Relaxed structures: Cmcm YSi(010) on Im-3m W(110)

4 cells of YSi(010) on 9 of W(110), with [001] along [1-12]; the film is strained by +0.8% and −4.0% in the plane and +0.9% along its normal. The learned potential PET-MAD placed the film on the substrate, for up to three pairs of terminations. DFT then relaxed up to 6 Å on each side of the interface, with the rest of the substrate held and the rest of the film rigid, and the same atoms of each slab alone.

The interface (24 Si, 54 W and 24 Y atoms), relaxed in r2SCAN+rVV10:
102
Lattice="0 7.7376 0 -8.2069 0 0 0 0 40.32" pbc="T T F"
W -7.294 1.292 6.508
W -4.559 1.292 6.508
W -1.823 1.292 6.508
W -8.206 3.872 6.508
W -5.47 3.872 6.508
W -2.735 3.872 6.508
W -6.382 6.451 6.508
W -3.647 6.451 6.508
W -0.911 6.451 6.508
W -8.206 0.001 8.659
W -5.47 0.001 8.659
W -2.734 0.001 8.659
W -6.382 2.58 8.659
W -3.646 2.58 8.659
W -0.911 2.58 8.659
W -7.294 5.16 8.659
W -4.558 5.16 8.659
W -1.823 5.16 8.659
W -7.295 1.29 10.887
W -4.559 1.29 10.887
W -1.824 1.29 10.887
W -5.471 3.869 10.887
W -2.736 3.869 10.887
W 0 3.869 10.887
W -6.383 6.448 10.887
W -3.647 6.448 10.887
W -0.912 6.448 10.887
W -6.382 2.58 13.114
W -3.645 2.583 13.112
W -0.91 2.584 13.111
W -7.294 5.16 13.124
W -4.559 5.164 13.123
W -1.821 5.165 13.122
W -5.476 7.734 13.115
W -2.734 7.732 13.12
W -0.003 7.734 13.119
W -7.298 1.274 15.336
W -4.552 1.283 15.32
W -1.817 1.301 15.342
W -2.729 3.889 15.345
W -8.202 3.881 15.359
W -5.469 3.891 15.357
W -6.395 6.437 15.382
W -3.656 6.439 15.373
W -0.904 6.459 15.385
W -6.385 2.562 17.416
W -5.467 0.009 17.526
W -2.699 0.048 17.526
W -3.658 2.607 17.507
W -0.881 2.588 17.492
W -1.828 5.144 17.543
W -8.196 0.023 17.651
W -7.31 5.134 17.664
W -4.556 5.144 17.671
Si -4.214 1.033 19.441
Y -6.226 2.945 20.225
Y -2.234 2.947 20.235
Y -2.214 6.714 20.239
Y -6.225 6.745 20.267
Si -0.133 0.931 20.927
Si -0.11 4.849 20.934
Si -4.245 4.856 21.137
Si -0.113 2.908 22.508
Si -0.106 6.767 22.548
Si -4.217 2.919 22.59
Si -4.232 6.768 22.611
Y -6.244 0.98 23.235
Y -2.203 0.965 23.213
Y -6.257 4.826 23.305
Y -2.189 4.844 23.287
Y -4.222 2.908 25.559
Y -0.118 2.908 25.559
Y -4.222 6.777 25.559
Y -0.118 6.777 25.559
Si -6.273 0.972 26.271
Si -2.17 0.972 26.271
Si -6.273 4.841 26.271
Si -2.17 4.841 26.271
Si -6.273 2.908 27.854
Si -2.17 2.908 27.854
Si -6.273 6.776 27.854
Si -2.17 6.776 27.854
Y -4.221 0.974 28.567
Y -0.118 0.974 28.567
Y -4.221 4.842 28.567
Y -0.118 4.842 28.567
Y -6.272 2.908 30.85
Y -2.168 2.908 30.85
Y -6.272 6.776 30.85
Y -2.168 6.776 30.85
Si -4.222 0.973 31.585
Si -0.118 0.973 31.585
Si -4.222 4.842 31.585
Si -0.118 4.842 31.585
Si -4.222 2.908 33.14
Si -0.118 2.908 33.14
Si -4.222 6.777 33.14
Si -0.118 6.777 33.14
Y -6.272 0.977 33.803
Y -2.169 0.977 33.803
Y -6.272 4.846 33.803
Y -2.169 4.846 33.803

The strained slab of Cmcm YSi(010) alone (24 Si and 24 Y atoms), relaxed in r2SCAN+rVV10:
48
Lattice="0 7.7376 0 -8.2069 0 0 0 0 26.88" pbc="T T F"
Y -6.256 2.926 6.699
Y -2.153 2.926 6.699
Y -6.256 6.795 6.699
Y -2.153 6.795 6.699
Si -4.205 0.991 7.332
Si -0.101 0.991 7.332
Si -4.205 4.86 7.332
Si -0.101 4.86 7.332
Si -4.205 2.926 8.926
Si -0.101 2.926 8.926
Si -4.205 6.795 8.926
Si -0.101 6.795 8.926
Y -6.256 0.991 9.631
Y -2.153 0.991 9.631
Y -6.256 4.86 9.631
Y -2.153 4.86 9.631
Y -4.205 2.925 11.936
Y -0.102 2.925 11.936
Y -4.205 6.793 11.936
Y -0.102 6.793 11.936
Si -6.257 0.989 12.648
Si -2.153 0.989 12.648
Si -6.257 4.857 12.648
Si -2.153 4.857 12.648
Si -6.257 2.924 14.231
Si -2.153 2.924 14.231
Si -6.257 6.793 14.231
Si -2.153 6.793 14.231
Y -4.205 0.99 14.944
Y -0.101 0.99 14.944
Y -4.205 4.859 14.944
Y -0.101 4.859 14.944
Y -6.255 2.924 17.226
Y -2.152 2.924 17.226
Y -6.255 6.793 17.226
Y -2.152 6.793 17.226
Si -4.205 0.99 17.961
Si -0.102 0.99 17.961
Si -4.205 4.859 17.961
Si -0.102 4.859 17.961
Si -4.205 2.925 19.516
Si -0.102 2.925 19.516
Si -4.205 6.794 19.516
Si -0.102 6.794 19.516
Y -6.256 0.994 20.18
Y -2.152 0.994 20.18
Y -6.256 4.862 20.18
Y -2.152 4.862 20.18
